Relaxed crystal structures

Rb2SnI2Br4 (I4/m), relaxed in r2SCAN+rVV10:
{"group": "I4/m", "cell": {"a": 7.578, "c": 11.332}, "sites": [["Rb", "4d", 0, 0.5, 0.25], ["Sn", "2a", 0, 0, 0], ["I", "4e", 0, 0, 0.2514], ["Br", "8h", 0.1982, 0.2854, 0]]}

RbHgBr3 (Pnma), relaxed in r2SCAN+rVV10:
{"group": "Pnma", "cell": {"a": 8.301, "b": 11.457, "c": 6.983}, "sites": [["Rb", "4c", 0.1085, 0.25, 0.9569], ["Hg", "4b", 0, 0, 0.5], ["Br", "4c", 0.5172, 0.25, 0.0642], ["Br", "8d", 0.3352, 0.0356, 0.6931]]}

Rb2TlAgBr6 (P21/c), relaxed in r2SCAN+rVV10:
{"group": "P2_1/n", "cell": {"a": 7.492, "b": 7.825, "c": 10.995, "beta": 90.43}, "sites": [["Rb", "4e", 0.5241, 0.9309, 0.2499], ["Tl", "2a", 0, 0, 0], ["Ag", "2d", 0, 0, 0.5], ["Br", "4e", 0.0637, -0.0045, 0.2481], ["Br", "4e", 0.6981, 0.1981, 0.0334], ["Br", "4e", 0.2004, 0.303, 0.9706]]}

RbHg2AsBr2 (P-4m2), relaxed in r2SCAN:
{"group": "P-4m2", "cell": {"a": 4.563, "c": 9.811}, "sites": [["Rb", "1d", 0, 0, 0.5], ["Hg", "2g", 0, 0.5, 0.1109], ["As", "1a", 0, 0, 0], ["Br", "2f", 0.5, 0.5, 0.311]]}

RbCd2SbBr2 (P-4m2), relaxed in r2SCAN+rVV10:
{"group": "P-4m2", "cell": {"a": 4.639, "c": 9.88}, "sites": [["Rb", "1d", 0, 0, 0.5], ["Cd", "2g", 0, 0.5, 0.1374], ["Sb", "1a", 0, 0, 0], ["Br", "2f", 0.5, 0.5, 0.3161]]}

RbHg2PBr2 (P-4m2), relaxed in r2SCAN+rVV10:
{"group": "P-4m2", "cell": {"a": 4.427, "c": 9.613}, "sites": [["Rb", "1d", 0, 0, 0.5], ["Hg", "2g", 0, 0.5, 0.1027], ["P", "1a", 0, 0, 0], ["Br", "2f", 0.5, 0.5, 0.3102]]}

RbHgSeBr (C2221), relaxed in r2SCAN+rVV10:
{"group": "C222_1", "cell": {"a": 5.882, "b": 42.849, "c": 6.024}, "sites": [["Hg", "4a", 0.6507, 0, 0], ["Hg", "8c", 0.145, 0.0713, 0.0089], ["Se", "4b", 0, 0.9713, 0.25], ["Se", "4b", 0, 0.5435, 0.25], ["Se", "4b", 0, 0.1155, 0.25], ["Br", "4b", 0, 0.3922, 0.25], ["Br", "4b", 0, 0.2037, 0.25], ["Br", "4b", 0, 0.2975, 0.25], ["Rb", "4b", 0, 0.8432, 0.25], ["Rb", "4b", 0, 0.6553, 0.25], ["Rb", "4b", 0, 0.7496, 0.25]]}

RbAg3SeBr2 (Cmme), relaxed in r2SCAN:
{"group": "Cmme", "cell": {"a": 8.867, "b": 8.702, "c": 10.528}, "sites": [["Rb", "4d", 0, 0, 0.5], ["Se", "4c", 0, 0, 0], ["Ag", "4g", 0, 0.25, 0.1355], ["Ag", "8l", 0.25, 0, 0.1409], ["Br", "8n", 0.2434, 0.25, 0.3217]]}

RbIn4Br5 (P4/mmm), relaxed in r2SCAN:
{"group": "P4/mmm", "cell": {"a": 4.007, "c": 19.976}, "sites": [["Rb", "1a", 0, 0, 0], ["In", "2g", 0, 0, 0.2044], ["In", "2g", 0, 0, 0.4014], ["Br", "2h", 0.5, 0.5, 0.1041], ["Br", "2h", 0.5, 0.5, 0.3027], ["Br", "1d", 0.5, 0.5, 0.5]]}

RbHg2AsBr2 (Amm2), relaxed in r2SCAN+rVV10:
{"group": "Amm2", "cell": {"a": 4.604, "b": 4.671, "c": 18.854}, "sites": [["Rb", "2a", 0, 0, 0], ["Hg", "2a", 0, 0, 0.3307], ["Hg", "2b", 0.5, 0, 0.7223], ["As", "2a", 0, 0, 0.7795], ["Br", "2b", 0.5, 0, 0.1303], ["Br", "2b", 0.5, 0, 0.439]]}

RbHg2SbBr2 (Amm2), relaxed in r2SCAN+rVV10:
{"group": "Amm2", "cell": {"a": 4.807, "b": 4.91, "c": 18.617}, "sites": [["Rb", "2a", 0, 0, 0], ["Hg", "2a", 0, 0, 0.3373], ["Hg", "2b", 0.5, 0, 0.7136], ["Sb", "2a", 0, 0, 0.7782], ["Br", "2b", 0.5, 0, 0.1271], ["Br", "2b", 0.5, 0, 0.4422]]}

RbHg2AsBr2 (P-4m2), relaxed in r2SCAN+rVV10:
{"group": "P-4m2", "cell": {"a": 4.53, "c": 9.665}, "sites": [["Rb", "1d", 0, 0, 0.5], ["Hg", "2g", 0, 0.5, 0.1126], ["As", "1a", 0, 0, 0], ["Br", "2f", 0.5, 0.5, 0.3126]]}
